Relaxed structures: FrPtH2

In FrPtH2, every Fr atom was replaced by Rb or Cs. Each began in the structure of FrPtH2, and the atoms and the lattice relaxed within its symmetry.

FrPtH2 (Cmcm), relaxed in r2SCAN+D3(BJ) (our DFT code):
{"group": "Cmcm", "cell": {"a": 5.82, "b": 11.607, "c": 5.331}, "sites": [["Fr", "4c", 0, 0.1478, 0.75], ["H", "8f", 0, 0.4002, 0.0125], ["Pt", "4c", 0, 0.4806, 0.75]]}

FrPtH2 (Cmcm), relaxed in OFR2 (VASP):
{"group": "Cmcm", "cell": {"a": 5.805, "b": 11.53, "c": 5.342}, "sites": [["Fr", "4c", 0, 0.1483, 0.75], ["H", "8f", 0, 0.3999, 0.0114], ["Pt", "4c", 0, 0.4843, 0.75]]}

FrPtH2 (Cmcm), relaxed in HSEsol (our DFT code):
{"group": "Cmcm", "cell": {"a": 5.885, "b": 11.532, "c": 5.367}, "sites": [["Fr", "4c", 0, 0.1487, 0.75], ["H", "8f", 0, 0.4031, 0.0067], ["Pt", "4c", 0, 0.4901, 0.75]]}

RbPtH2 (Cmcm), relaxed in PBEsol (our DFT code):
{"group": "Cmcm", "cell": {"a": 5.529, "b": 10.872, "c": 5.331}, "sites": [["H", "8f", 0, 0.3945, 0.0115], ["Pt", "4c", 0, 0.4856, 0.75], ["Rb", "4c", 0, 0.1498, 0.75]]}

RbPtH2 (Cmcm), relaxed in r2SCAN+D3(BJ) (our DFT code):
{"group": "Cmcm", "cell": {"a": 5.385, "b": 10.967, "c": 5.273}, "sites": [["H", "8f", 0, 0.3924, 0.0164], ["Pt", "4c", 0, 0.4749, 0.75], ["Rb", "4c", 0, 0.1486, 0.75]]}

RbPtH2 (Cmcm), relaxed in OFR2 (VASP):
{"group": "Cmcm", "cell": {"a": 5.425, "b": 10.921, "c": 5.288}, "sites": [["H", "8f", 0, 0.3925, 0.016], ["Pt", "4c", 0, 0.4779, 0.75], ["Rb", "4c", 0, 0.1489, 0.75]]}

RbPtH2 (Cmcm), relaxed in HSEsol (our DFT code):
{"group": "Cmcm", "cell": {"a": 5.567, "b": 10.836, "c": 5.351}, "sites": [["H", "8f", 0, 0.3966, 0.0084], ["Pt", "4c", 0, 0.4884, 0.75], ["Rb", "4c", 0, 0.1511, 0.75]]}

RbPtH2 (Cmcm), relaxed in HSE06 (our DFT code):
{"group": "Cmcm", "cell": {"a": 5.68, "b": 10.996, "c": 5.399}, "sites": [["H", "8f", 0, 0.3984, 0.0074], ["Pt", "4c", 0, 0.4895, 0.75], ["Rb", "4c", 0, 0.1526, 0.75]]}

CsPtH2 (Cmcm), relaxed in PBEsol (our DFT code):
{"group": "Cmcm", "cell": {"a": 5.702, "b": 11.364, "c": 5.328}, "sites": [["Cs", "4c", 0, 0.1458, 0.75], ["H", "8f", 0, 0.398, 0.012], ["Pt", "4c", 0, 0.4835, 0.75]]}

CsPtH2 (Cmcm), relaxed in r2SCAN+D3(BJ) (our DFT code):
{"group": "Cmcm", "cell": {"a": 5.68, "b": 11.448, "c": 5.306}, "sites": [["Cs", "4c", 0, 0.1462, 0.75], ["H", "8f", 0, 0.3975, 0.0144], ["Pt", "4c", 0, 0.4775, 0.75]]}

CsPtH2 (Cmcm), relaxed in OFR2 (VASP):
{"group": "Cmcm", "cell": {"a": 5.665, "b": 11.379, "c": 5.306}, "sites": [["Cs", "4c", 0, 0.1463, 0.75], ["H", "8f", 0, 0.3968, 0.0149], ["Pt", "4c", 0, 0.479, 0.75]]}

CsPtH2 (Cmcm), relaxed in HSEsol (our DFT code):
{"group": "Cmcm", "cell": {"a": 5.746, "b": 11.382, "c": 5.363}, "sites": [["Cs", "4c", 0, 0.1482, 0.75], ["H", "8f", 0, 0.401, 0.0077], ["Pt", "4c", 0, 0.4883, 0.75]]}

CsPtH2 (Cmcm), relaxed in HSE06 (our DFT code):
{"group": "Cmcm", "cell": {"a": 5.863, "b": 11.632, "c": 5.416}, "sites": [["Cs", "4c", 0, 0.1497, 0.75], ["H", "8f", 0, 0.4036, 0.0066], ["Pt", "4c", 0, 0.4896, 0.75]]}

CsPtH2 (Cmcm), held on the lattice of FrPtH2, relaxed in r2SCAN (our DFT code):
{"group": "Cmcm", "cell": {"a": 5.896, "b": 11.762, "c": 5.369}, "sites": [["Cs", "4c", 0, 0.1458, 0.75], ["H", "8f", 0, 0.4023, 0.0117], ["Pt", "4c", 0, 0.4825, 0.75]]}

CsPtH2 (Cmcm), held on the lattice of FrPtH2, relaxed in PBEsol (our DFT code):
{"group": "Cmcm", "cell": {"a": 5.845, "b": 11.513, "c": 5.349}, "sites": [["Cs", "4c", 0, 0.147, 0.75], ["H", "8f", 0, 0.4001, 0.0091], ["Pt", "4c", 0, 0.4879, 0.75]]}

CsPtH2 (Cmcm), held on the lattice of FrPtH2, relaxed in r2SCAN+D3(BJ) (our DFT code):
{"group": "Cmcm", "cell": {"a": 5.819, "b": 11.618, "c": 5.331}, "sites": [["Cs", "4c", 0, 0.145, 0.75], ["H", "8f", 0, 0.3996, 0.0132], ["Pt", "4c", 0, 0.4796, 0.75]]}

CsPtH2 (Cmcm), held on the lattice of FrPtH2, relaxed in HSEsol (our DFT code):
{"group": "Cmcm", "cell": {"a": 5.89, "b": 11.554, "c": 5.371}, "sites": [["Cs", "4c", 0, 0.1485, 0.75], ["H", "8f", 0, 0.403, 0.0065], ["Pt", "4c", 0, 0.4907, 0.75]]}

CsPtH2 (Cmcm), held on the lattice of FrPtH2, relaxed in HSE06 (our DFT code):
{"group": "Cmcm", "cell": {"a": 6.023, "b": 11.839, "c": 5.421}, "sites": [["Cs", "4c", 0, 0.1502, 0.75], ["H", "8f", 0, 0.4059, 0.0055], ["Pt", "4c", 0, 0.4921, 0.75]]}
